Relaxed crystal structures

Mg4Cu (P4/nbm), relaxed in r2SCAN:
{"group": "P4/nbm", "origin": 1, "cell": {"a": 6.209, "c": 5.437}, "sites": [["Cu", "2a", 0, 0, 0], ["Mg", "8m", 0.1704, 0.6704, 0.2496]]}

Sm4Cd3 (R-3), relaxed in r2SCAN:
{"group": "R-3", "cell": {"a": 14.399, "c": 6.578}, "sites": [["Sm", "3a", 0, 0, 0], ["Sm", "3b", 0, 0, 0.5], ["Sm", "18f", 0.0509, 0.2488, 0.1712], ["Cd", "18f", 0.0482, 0.2285, 0.6794]]}

Sm4Cd3 (I4/mmm), relaxed in r2SCAN:
{"group": "I4/mmm", "cell": {"a": 3.774, "c": 27.954}, "sites": [["Cd", "2a", 0, 0, 0], ["Cd", "4e", 0, 0, 0.1377], ["Sm", "4e", 0, 0, 0.4318], ["Sm", "4e", 0, 0, 0.2948]]}

SmCd (Pm-3m), relaxed in r2SCAN:
{"group": "Pm-3m", "cell": {"a": 3.792}, "sites": [["Sm", "1a", 0, 0, 0], ["Cd", "1b", 0.5, 0.5, 0.5]]}
